Relaxed structures: P-62m Pd2Ge(10-10) on R-3m Pt3Te4(0001)

4 cells of Pd2Ge(10-10) on 7 of Pt3Te4(0001), with [0001] along [10-10]; the film is strained by +4.9% and −0.7% in the plane and −2.5% along its normal. The learned potential PET-MAD placed the film on the substrate, for up to three pairs of terminations. DFT then relaxed up to 6 Å on each side of the interface, with the rest of the substrate held and the rest of the film rigid, and the same atoms of each slab alone.

The interface (24 Ge, 48 Pd, 21 Pt and 28 Te atoms), relaxed in r2SCAN+rVV10:
121
Lattice="0 6.923 0 -13.9894 -3.4615 0 0 0 34.56" pbc="T T F"
Te -10.004 -1.158 6.702
Te -6.007 -1.158 6.702
Te -12.002 2.303 6.702
Te -8.005 2.303 6.702
Te -4.008 2.303 6.702
Te -0.011 2.303 6.702
Te -2.01 5.765 6.702
Pt -12.002 -2.314 8.106
Pt -10.004 1.148 8.106
Pt -6.007 1.148 8.106
Pt -2.01 1.148 8.106
Pt -8.005 4.609 8.106
Pt -4.008 4.61 8.106
Pt -0.011 4.609 8.106
Te -12.002 -0.003 9.492
Te -8.005 -0.003 9.492
Te -4.008 -0.003 9.492
Te -0.011 -0.003 9.492
Te -10.004 3.458 9.492
Te -6.007 3.458 9.492
Te -2.01 3.458 9.492
Te -2.009 5.76 12.148
Te -9.99 -1.146 12.175
Te -5.979 -1.112 12.236
Te -12.008 2.336 12.181
Te -8.009 2.306 12.171
Te -4.013 2.327 12.174
Te -0.036 2.316 12.229
Pt -11.998 -2.271 13.402
Pt -10.02 1.145 13.385
Pt -2.045 1.14 13.398
Pt -13.986 1.17 13.406
Pt -5.994 1.192 13.437
Pt -7.98 4.624 13.378
Pt -4 4.61 13.414
Pt -8.009 -0.001 14.832
Pt -0.016 0.056 14.828
Pt -1.98 3.44 14.834
Pt -9.96 3.474 14.798
Pt -12.023 -0.002 14.936
Pt -4.031 -0.029 14.91
Pt -6.014 3.511 14.914
Te -12.005 2.402 16.029
Te -1.952 5.759 16.014
Te -9.97 -1.137 16.103
Te -8.019 2.307 16.063
Te -4.019 2.321 16.078
Te -6.085 -1.075 16.279
Te -0.027 2.321 16.259
Pd -5.579 3.77 17.994
Pd -12.8 -3.056 18.139
Pd -12.727 0.719 18.057
Pd -5.502 0.804 18.106
Ge -10.184 0.562 18.507
Ge -10.27 4.117 18.525
Ge -3.048 0.714 18.579
Ge -3.125 3.941 18.582
Pd -1.337 5.741 18.635
Pd -8.271 2.353 18.662
Pd -1.024 2.33 18.761
Pd -7.541 -1.156 18.881
Pd -4.379 5.754 19.916
Pd -11.552 -1.119 19.98
Pd -11.392 2.288 19.995
Pd -4.461 2.339 20.12
Ge -13.631 0.654 20.324
Ge -6.636 0.672 20.303
Ge -6.625 3.927 20.268
Ge -13.653 -2.889 20.389
Pd -9.13 0.512 20.702
Pd -9.147 4.131 20.705
Pd -2.125 0.614 20.816
Pd -2.112 4.012 20.806
Pd -11.984 -2.91 22.224
Ge -10.183 -1.139 22.239
Pd -7.342 -1.14 22.234
Pd -5.032 0.539 22.214
Pd -11.995 0.622 22.225
Ge -10.084 2.316 22.205
Pd -7.362 2.324 22.192
Pd -0.298 2.318 22.25
Pd -5.044 4.103 22.213
Ge -3.157 5.771 22.224
Pd -0.348 5.782 22.236
Ge -3.186 2.324 22.294
Pd -9.154 0.588 23.732
Pd -2.16 0.588 23.732
Pd -9.154 4.049 23.732
Pd -2.16 4.049 23.732
Ge -13.605 -2.873 24.1
Ge -13.605 0.589 24.1
Ge -6.61 0.589 24.1
Ge -6.61 4.05 24.1
Pd -11.414 -1.148 24.465
Pd -11.414 2.314 24.465
Pd -4.419 2.314 24.465
Pd -4.419 5.775 24.465
Pd -7.802 -1.145 25.544
Pd -7.802 2.317 25.544
Pd -0.807 2.317 25.544
Pd -0.807 5.778 25.544
Ge -10.088 0.589 25.996
Ge -3.094 0.589 25.996
Ge -10.088 4.05 25.996
Ge -3.094 4.05 25.996
Pd -12.651 -2.875 26.394
Pd -12.651 0.586 26.394
Pd -5.656 0.586 26.394
Pd -5.656 4.048 26.394
Pd -10.787 -1.143 27.574
Pd -10.787 2.318 27.574
Pd -3.792 2.318 27.574
Pd -3.792 5.78 27.574
Pd -8.355 0.588 27.757
Pd -1.361 0.588 27.757
Pd -8.355 4.049 27.757
Pd -1.361 4.049 27.757
Ge -13.554 -1.144 27.887
Ge -6.559 -1.144 27.887
Ge -13.554 2.318 27.887
Ge -6.559 2.318 27.887

The strained slab of P-62m Pd2Ge(10-10) alone (24 Ge and 48 Pd atoms), relaxed in r2SCAN+rVV10:
72
Lattice="0 6.923 0 -13.9894 -3.4615 0 0 0 23.04" pbc="T T F"
Pd -12.631 -3.124 6.709
Pd -5.546 0.36 6.692
Pd -12.627 0.871 6.711
Pd -5.544 4.311 6.697
Ge -10.195 0.324 6.967
Ge -3.084 0.827 6.977
Ge -3.084 3.858 6.976
Ge -10.2 4.355 6.97
Pd -7.984 -1.129 7.19
Pd -0.896 2.336 7.234
Pd -1.064 5.795 7.424
Pd -7.721 2.334 7.575
Pd -10.941 2.338 8.268
Pd -3.998 5.803 8.372
Pd -4.567 2.332 8.521
Pd -11.653 -1.129 8.584
Ge -13.672 -2.848 8.807
Ge -6.639 0.478 8.799
Ge -13.675 0.596 8.806
Ge -6.641 4.19 8.8
Pd -9.152 0.455 9.231
Pd -9.151 4.215 9.231
Pd -2.139 0.785 9.27
Pd -2.144 3.886 9.27
Ge -10.004 2.334 10.64
Pd -7.34 -1.128 10.749
Pd -5.015 0.497 10.677
Pd -12.004 0.765 10.666
Pd -7.314 2.334 10.678
Pd -12.003 3.905 10.669
Pd -5.014 4.172 10.675
Ge -3.039 5.797 10.668
Pd -0.402 5.795 10.657
Ge -10.281 -1.127 10.751
Ge -3.291 2.333 10.764
Pd -0.239 2.335 10.771
Pd -9.148 0.603 12.209
Pd -2.153 0.603 12.209
Pd -9.148 4.064 12.209
Pd -2.153 4.064 12.209
Ge -13.599 -2.858 12.577
Ge -13.599 0.604 12.577
Ge -6.604 0.604 12.577
Ge -6.604 4.065 12.577
Pd -11.408 -1.133 12.941
Pd -11.408 2.329 12.941
Pd -4.413 2.329 12.941
Pd -4.413 5.79 12.941
Pd -7.795 -1.13 14.021
Pd -7.795 2.332 14.021
Pd -0.8 2.332 14.021
Pd -0.8 5.793 14.021
Ge -10.082 0.604 14.472
Ge -3.087 0.604 14.472
Ge -10.082 4.065 14.472
Ge -3.087 4.065 14.472
Pd -12.645 -2.86 14.87
Pd -12.645 0.601 14.87
Pd -5.65 0.601 14.87
Pd -5.65 4.063 14.87
Pd -10.78 -1.128 16.05
Pd -10.78 2.333 16.05
Pd -3.786 2.333 16.05
Pd -3.786 5.795 16.05
Pd -8.349 0.603 16.233
Pd -1.354 0.603 16.233
Pd -8.349 4.064 16.233
Pd -1.354 4.064 16.233
Ge -13.548 -1.129 16.363
Ge -6.553 -1.129 16.363
Ge -13.548 2.333 16.363
Ge -6.553 2.333 16.363

The interface (24 Ge, 48 Pd, 21 Pt and 28 Te atoms), relaxed in r2SCAN+rVV10:
121
Lattice="0 6.923 0 -13.9894 -3.4615 0 0 0 34.56" pbc="T T F"
Te -10.004 -1.158 6.644
Te -6.007 -1.158 6.644
Te -12.002 2.303 6.644
Te -8.005 2.303 6.644
Te -4.008 2.303 6.644
Te -0.011 2.303 6.644
Te -2.01 5.765 6.644
Pt -12.002 -2.314 8.049
Pt -10.004 1.148 8.049
Pt -6.007 1.148 8.049
Pt -2.01 1.148 8.049
Pt -8.005 4.609 8.049
Pt -4.008 4.61 8.049
Pt -0.011 4.609 8.049
Te -12.002 -0.003 9.435
Te -8.005 -0.003 9.435
Te -4.008 -0.003 9.435
Te -0.011 -0.003 9.435
Te -10.004 3.458 9.435
Te -6.007 3.458 9.435
Te -2.01 3.458 9.435
Te -9.989 -1.201 12.138
Te -13.974 -1.123 12.139
Te -5.984 -1.142 12.115
Te -8.008 2.266 12.075
Te -12.008 2.326 12.159
Te -3.958 2.3 12.18
Te -1.98 5.758 12.156
Pt -10.011 1.122 13.314
Pt -6 1.168 13.341
Pt -7.954 4.564 13.31
Pt -12.014 -2.299 13.392
Pt -1.946 1.144 13.365
Pt -13.976 1.162 13.405
Pt -4.003 4.624 13.353
Pt -8.014 -0.074 14.747
Pt -9.992 3.448 14.742
Pt -3.986 0.029 14.761
Pt -2.027 3.472 14.806
Pt -11.968 0.002 14.875
Pt -13.966 3.416 14.922
Pt -5.959 3.445 14.894
Te -8.019 2.239 15.876
Te -9.983 -1.226 16.032
Te -5.974 -1.08 15.999
Te -0.044 2.327 15.996
Te -3.922 2.263 16.149
Te -2.079 5.733 16.073
Te -11.857 2.296 16.173
Pd -12.577 0.139 18.025
Pd -5.547 3.627 18.048
Pd -12.776 3.564 18.341
Pd -5.911 0.022 18.406
Pd -10.091 -1.805 18.642
Ge -7.607 -1.84 18.622
Ge -0.689 1.809 18.639
Ge -7.604 1.902 18.578
Ge -0.52 5.183 18.585
Pd -3.186 1.704 18.714
Pd -10.184 1.992 18.675
Pd -3.035 5.455 18.704
Ge -10.939 0.076 20.059
Ge -3.96 3.588 20.146
Pd -8.303 0.077 20.256
Ge -4.204 0.056 20.289
Ge -11.146 3.561 20.332
Pd -1.382 3.578 20.341
Pd -12.902 -1.487 20.384
Pd -1.238 0.036 20.403
Pd -5.896 1.974 20.398
Pd -8.408 3.505 20.448
Pd -12.872 1.656 20.453
Pd -5.939 5.091 20.466
Pd -3.131 1.785 21.748
Pd -10.136 -1.576 21.762
Pd -10.15 1.727 21.779
Pd -3.135 5.3 21.787
Ge -7.626 -1.65 22.221
Ge -7.593 1.778 22.201
Ge -0.592 1.823 22.199
Ge -0.598 5.24 22.225
Pd -5.369 0.081 22.552
Pd -12.34 3.555 22.557
Pd -12.307 0.053 22.659
Pd -5.258 3.525 22.658
Pd -8.79 0.071 23.648
Pd -1.795 0.071 23.648
Pd -8.79 3.532 23.648
Pd -1.795 3.532 23.648
Ge -11.12 -1.657 24.046
Ge -11.12 1.804 24.046
Ge -4.125 1.804 24.046
Ge -4.125 5.266 24.046
Pd -13.618 -1.659 24.465
Pd -13.618 1.803 24.465
Pd -6.623 1.803 24.465
Pd -6.623 5.264 24.465
Pd -9.422 -1.659 25.794
Pd -9.422 1.802 25.794
Pd -2.427 1.802 25.794
Pd -2.427 5.263 25.794
Pd -11.839 0.072 25.934
Pd -4.844 0.072 25.934
Pd -11.839 3.533 25.934
Pd -4.844 3.533 25.934
Ge -7.572 0.071 26.03
Ge -0.577 0.071 26.03
Ge -7.572 3.533 26.03
Ge -0.577 3.533 26.03
Pd -13.601 -1.658 27.484
Pd -13.601 1.803 27.484
Pd -6.606 1.803 27.484
Pd -6.606 5.265 27.484
Ge -11.077 -1.658 27.732
Ge -11.077 1.804 27.732
Ge -4.082 1.804 27.732
Ge -4.082 5.265 27.732
Pd -9.277 0.066 27.937
Pd -2.283 0.066 27.937
Pd -9.277 3.528 27.937
Pd -2.283 3.528 27.937

The strained slab of P-62m Pd2Ge(10-10) alone (24 Ge and 48 Pd atoms), relaxed in r2SCAN+rVV10:
72
Lattice="0 6.923 0 -13.9894 -3.4615 0 0 0 23.04" pbc="T T F"
Pd -12.839 0.048 6.69
Pd -5.679 3.508 6.691
Pd -5.901 0.046 6.78
Pd -12.767 3.507 6.771
Ge -7.57 -1.813 6.927
Ge -0.58 1.754 6.931
Ge -7.571 1.913 6.924
Ge -0.584 5.268 6.932
Pd -10.065 -1.835 7.215
Pd -3.076 1.711 7.233
Pd -10.067 1.93 7.209
Pd -3.08 5.304 7.233
Ge -11.018 0.048 8.504
Pd -8.304 0.051 8.614
Ge -4.025 3.506 8.64
Ge -4.174 0.047 8.668
Pd -1.333 3.509 8.741
Pd -1.28 0.046 8.797
Ge -11.134 3.506 8.752
Pd -12.907 -1.621 8.876
Pd -12.911 1.713 8.877
Pd -5.937 1.841 8.877
Pd -8.329 3.506 8.893
Pd -5.936 5.173 8.877
Pd -10.128 -1.608 10.205
Pd -10.129 1.699 10.207
Pd -3.124 1.752 10.214
Pd -3.126 5.26 10.214
Ge -7.616 -1.649 10.63
Ge -7.617 1.738 10.631
Ge -0.61 1.787 10.63
Ge -0.612 5.227 10.631
Pd -5.338 0.046 11.008
Pd -12.304 3.508 11.02
Pd -12.305 0.046 11.058
Pd -5.266 3.507 11.051
Pd -8.792 0.045 12.074
Pd -1.797 0.045 12.074
Pd -8.792 3.506 12.074
Pd -1.797 3.506 12.074
Ge -11.121 -1.683 12.471
Ge -11.121 1.778 12.471
Ge -4.127 1.778 12.471
Ge -4.127 5.239 12.471
Pd -13.619 -1.685 12.891
Pd -13.619 1.776 12.891
Pd -6.625 1.776 12.891
Pd -6.625 5.238 12.891
Pd -9.424 -1.686 14.22
Pd -9.424 1.776 14.22
Pd -2.429 1.776 14.22
Pd -2.429 5.237 14.22
Pd -11.841 0.045 14.359
Pd -4.846 0.045 14.359
Pd -11.841 3.507 14.359
Pd -4.846 3.507 14.359
Ge -7.574 0.045 14.456
Ge -0.579 0.045 14.456
Ge -7.574 3.506 14.456
Ge -0.579 3.506 14.456
Pd -13.603 -1.684 15.91
Pd -13.603 1.777 15.91
Pd -6.608 1.777 15.91
Pd -6.608 5.239 15.91
Ge -11.079 -1.684 16.158
Ge -11.079 1.777 16.158
Ge -4.084 1.777 16.158
Ge -4.084 5.239 16.158
Pd -9.279 0.04 16.362
Pd -2.284 0.04 16.362
Pd -9.279 3.502 16.362
Pd -2.284 3.502 16.362

The interface (24 Ge, 48 Pd, 21 Pt and 28 Te atoms), relaxed in r2SCAN+rVV10:
121
Lattice="0 6.923 0 -13.9894 -3.4615 0 0 0 34.56" pbc="T T F"
Te -13.988 -1.156 6.744
Te -9.991 -1.156 6.744
Te -5.994 -1.156 6.744
Te -11.989 2.305 6.744
Te -7.992 2.305 6.744
Te -3.995 2.305 6.744
Te -1.997 5.767 6.744
Pt -11.989 -2.31 7.948
Pt -13.987 1.151 7.948
Pt -9.99 1.151 7.948
Pt -5.993 1.151 7.948
Pt -1.996 1.151 7.948
Pt -7.992 4.613 7.948
Pt -3.995 4.613 7.948
Pt -11.987 -0.001 9.42
Pt -7.99 -0.001 9.42
Pt -3.993 -0.001 9.42
Pt -13.986 3.46 9.42
Pt -9.989 3.46 9.42
Pt -5.992 3.46 9.42
Pt -1.995 3.46 9.42
Te -13.985 -1.153 10.65
Te -9.988 -1.153 10.65
Te -5.991 -1.153 10.65
Te -11.986 2.308 10.65
Te -7.989 2.308 10.65
Te -3.992 2.308 10.65
Te -1.994 5.77 10.65
Te -6.012 1.105 13.241
Te -3.951 4.604 13.238
Te -11.985 -2.343 13.277
Te -13.976 1.105 13.288
Te -9.965 1.113 13.277
Te -1.961 1.099 13.26
Te -7.979 4.623 13.283
Pt -3.979 -0.028 14.61
Pt -9.994 3.446 14.633
Pt -5.956 3.45 14.596
Pt -11.955 -0.031 14.663
Pt -7.984 -0.011 14.716
Pt -13.979 3.414 14.673
Pt -1.99 3.436 14.653
Te -3.989 2.277 15.978
Te -0.016 2.268 16.04
Te -7.996 2.399 16.029
Te -5.917 -1.156 16.05
Te -11.929 2.27 16.059
Te -9.982 -1.175 16.189
Te -2.044 5.854 16.212
Pd -8.599 0.641 18.016
Pd -1.453 3.829 17.965
Pd -1.471 0.787 18.094
Pd -8.557 3.994 18.134
Ge -6.037 0.57 18.447
Ge -12.969 -2.802 18.512
Ge -12.977 0.545 18.498
Ge -6.069 4.128 18.507
Pd -4.131 2.395 18.574
Pd -10.977 -1.151 18.676
Pd -10.988 2.316 18.672
Pd -3.577 5.735 18.813
Pd -7.335 -1.086 19.945
Pd -0.284 5.761 19.884
Pd -7.283 2.274 19.961
Pd -0.334 2.349 20.056
Ge -2.497 3.946 20.223
Ge -9.516 0.642 20.276
Ge -2.526 0.635 20.281
Ge -9.561 4.042 20.323
Pd -12.022 -2.85 20.75
Pd -11.992 0.579 20.735
Pd -4.994 0.575 20.66
Pd -5.006 4.081 20.703
Ge -13.047 -1.124 22.231
Pd -10.194 -1.133 22.177
Ge -6.035 -1.123 22.187
Pd -7.892 0.607 22.179
Pd -0.902 0.558 22.171
Ge -13.028 2.319 22.184
Pd -10.218 2.334 22.206
Ge -6.006 2.32 22.181
Pd -3.22 2.329 22.177
Pd -7.88 4.048 22.16
Pd -0.917 4.106 22.169
Pd -3.221 5.797 22.178
Pd -12.025 -2.863 23.684
Pd -12.025 0.599 23.684
Pd -5.03 0.599 23.684
Pd -5.03 4.06 23.684
Ge -9.48 0.6 24.052
Ge -2.486 0.6 24.052
Ge -9.48 4.062 24.052
Ge -2.486 4.061 24.052
Pd -7.29 -1.137 24.417
Pd -7.29 2.325 24.417
Pd -0.295 2.325 24.417
Pd -0.295 5.786 24.417
Pd -10.672 -1.134 25.496
Pd -10.672 2.328 25.496
Pd -3.677 2.328 25.496
Pd -3.677 5.79 25.496
Ge -12.959 -2.862 25.948
Ge -12.959 0.6 25.948
Ge -5.964 0.6 25.948
Ge -5.964 4.061 25.948
Pd -8.527 0.597 26.345
Pd -1.532 0.597 26.345
Pd -8.527 4.059 26.345
Pd -1.532 4.059 26.345
Pd -13.657 -1.132 27.525
Pd -6.662 -1.132 27.525
Pd -13.657 2.33 27.525
Pd -6.662 2.329 27.525
Pd -11.226 0.599 27.709
Pd -4.231 0.599 27.709
Pd -11.226 4.06 27.709
Pd -4.231 4.06 27.709
Ge -9.43 -1.133 27.839
Ge -9.43 2.329 27.839
Ge -2.435 2.329 27.839
Ge -2.435 5.79 27.839
